Relaxed point defects in PbTiO3 (P4mm)

Each is one defect in a periodic cell, named by the atoms that it adds and removes. Nearby atoms may have rearranged, and its site needn't be the most stable one. Unless it was free, the lattice is the bulk crystal's, which may come from another functional.

Al in place of one Ti atom (AlO36Pb12Ti11, charge -1), loosely relaxed in r2SCAN:
60
Lattice="7.6846 -3.8423 4.4845 3.8423 7.6846 -4.4845 -3.8423 7.6846 4.4845" pbc="T T T"
Ti 1.91 5.767 -2.087
Ti 5.749 5.793 -2.068
Ti 1.97 9.605 -2.072
O 5.765 7.734 -1.655
O 3.896 9.606 -1.658
O 1.924 3.848 -1.63
O 3.838 5.776 -1.624
O 7.677 5.771 -1.606
O 1.929 7.687 -1.617
O 1.931 11.521 -1.615
Pb 3.889 7.711 -0.068
Pb 0.078 0.072 0.017
Pb 0.064 3.785 0
Pb 3.785 3.788 -0.007
Pb 7.665 3.86 -0.038
O 1.912 1.924 0.565
O 1.945 9.606 0.648
O 5.73 1.916 0.657
O 1.908 5.734 0.651
O 5.772 5.793 0.666
O 9.637 5.761 0.657
O 5.763 9.608 0.715
O 1.913 13.472 0.66
Al 1.923 1.92 2.352
Ti 5.728 1.907 2.417
Ti 1.911 5.728 2.408
Ti -1.921 5.753 2.399
Ti 5.771 5.766 2.424
Ti -1.92 9.599 2.427
Ti 1.933 9.603 2.408
Ti 5.776 9.616 2.473
O 5.756 -0.006 2.848
O 3.791 1.924 2.831
O 7.678 1.932 2.85
O 1.924 3.79 2.828
O 5.764 3.839 2.865
O -0.003 5.756 2.852
O 3.84 5.759 2.871
O 7.697 5.764 2.871
O -1.916 7.674 2.854
O 1.926 7.676 2.857
O 5.767 7.679 2.904
O 0.01 9.608 2.854
O 3.841 9.607 2.901
O 7.697 9.598 2.883
O 1.927 11.529 2.863
O 5.758 11.534 2.886
Pb 3.807 0.04 4.411
Pb 0.049 3.812 4.415
Pb 3.805 3.804 4.412
Pb 7.684 3.831 4.436
Pb 3.82 7.661 4.446
Pb -0.049 7.734 4.477
Pb 7.7 7.673 4.461
O 5.735 1.923 5.126
O 1.911 5.737 5.135
O 5.751 9.601 5.128
O 5.775 5.767 5.153
Ti 1.908 5.758 6.894
O 3.835 5.769 7.339

Al in place of one Ti atom (AlO36Pb12Ti11, charge +1), loosely relaxed in r2SCAN:
60
Lattice="7.6846 -3.8423 4.4845 3.8423 7.6846 -4.4845 -3.8423 7.6846 4.4845" pbc="T T T"
Ti 1.939 5.801 -2.156
Ti 5.733 5.83 -2.061
Ti 2.016 9.671 -2.03
O 1.903 3.841 -1.652
O 1.918 7.693 -1.705
O 5.706 7.781 -1.672
O 3.811 5.754 -1.608
O 7.694 5.827 -1.625
O 3.86 9.618 -1.468
O 1.948 11.523 -1.466
Pb 7.625 3.841 -0.064
Pb 0.06 0.081 -0.005
Pb 3.766 3.838 -0.019
Pb 3.898 7.73 -0.021
Pb 0.002 11.503 0.007
Pb 3.852 11.472 0.128
O 5.782 1.928 0.622
O 5.782 5.807 0.643
O 1.557 2.265 0.666
O 1.599 5.413 0.747
O 5.74 9.547 0.725
O 1.903 9.582 0.685
O 1.88 13.504 0.676
Ti 5.7 1.929 2.375
Al 1.835 1.983 2.447
Ti 5.801 5.767 2.4
Ti -1.889 9.575 2.361
Ti 1.916 9.593 2.441
Ti 1.856 5.637 2.511
Ti -1.879 5.702 2.474
Ti 5.798 9.592 2.48
O 3.784 1.926 2.766
O 3.824 5.693 2.843
O 7.723 5.788 2.812
O -1.908 7.677 2.844
O 7.719 9.576 2.829
O 5.834 0.008 2.895
O 7.702 1.849 2.898
O 5.816 3.805 2.859
O 1.89 7.642 2.863
O 5.753 7.658 2.886
O -0.017 9.63 2.893
O 3.836 9.612 2.899
O 1.949 11.548 2.866
O 5.777 11.557 2.863
O 1.9 3.777 3.031
O -0.009 5.749 3.051
Pb 7.75 -0.037 4.27
Pb 3.814 0.058 4.419
Pb 3.843 3.814 4.408
Pb 7.722 3.819 4.423
Pb 3.826 7.648 4.422
Pb 0.003 7.681 4.459
O 5.806 5.729 5.093
O 1.922 5.77 5.119
O 5.772 9.607 5.063
O 6.1 -1.599 5.18
O 6.043 1.644 5.206
Ti 1.903 5.747 6.876
O 3.855 5.805 7.324

Al in place of one Ti atom (AlO36Pb12Ti11, atomic moments summing to 0.9 μB), loosely relaxed in r2SCAN:
60
Lattice="7.6846 -3.8423 4.4845 3.8423 7.6846 -4.4845 -3.8423 7.6846 4.4845" pbc="T T T"
Ti 1.921 5.768 -2.09
Ti 5.747 5.802 -2.054
Ti 1.976 9.614 -2.057
O 1.93 3.841 -1.634
O 3.836 5.768 -1.604
O 7.679 5.786 -1.587
O 1.931 7.683 -1.625
O 5.749 7.744 -1.648
O 3.885 9.61 -1.594
O 1.94 11.526 -1.586
Pb 0.087 3.771 -0.067
Pb 0.056 0.056 0.007
Pb 3.812 3.815 -0.009
Pb 7.669 3.861 -0.031
Pb 3.878 7.714 -0.046
Pb 0.021 11.513 -0.022
O 1.814 2.015 0.622
O 5.734 1.897 0.668
O 1.863 5.676 0.681
O 5.773 5.799 0.676
O 9.691 5.805 0.667
O 1.937 9.609 0.673
O 5.75 9.588 0.72
O 1.913 13.474 0.674
Al 1.903 1.936 2.421
Ti 5.723 1.908 2.426
Ti -1.921 5.744 2.416
Ti 1.912 5.707 2.442
Ti 5.782 5.768 2.434
Ti -1.908 9.596 2.397
Ti 1.931 9.608 2.431
Ti 5.776 9.609 2.477
O 3.785 1.922 2.839
O 5.771 -0.004 2.883
O 7.685 1.907 2.877
O 1.915 3.793 2.889
O 5.771 3.831 2.874
O -0.006 5.765 2.909
O 3.838 5.751 2.882
O 7.706 5.767 2.872
O -1.915 7.682 2.854
O 1.91 7.67 2.882
O 5.767 7.677 2.911
O 0 9.614 2.876
O 3.838 9.605 2.918
O 7.698 9.598 2.882
O 1.934 11.535 2.884
O 5.756 11.539 2.884
Pb 3.8 0.044 4.431
Pb 3.825 3.801 4.425
Pb 7.694 3.826 4.446
Pb -0.023 7.694 4.435
Pb 0.037 3.808 4.458
Pb 3.826 7.665 4.451
O 5.775 1.882 5.14
O 1.882 5.774 5.144
O 5.791 5.766 5.127
O 5.76 9.598 5.126
Ti 1.904 5.76 6.903
O 3.843 5.776 7.333
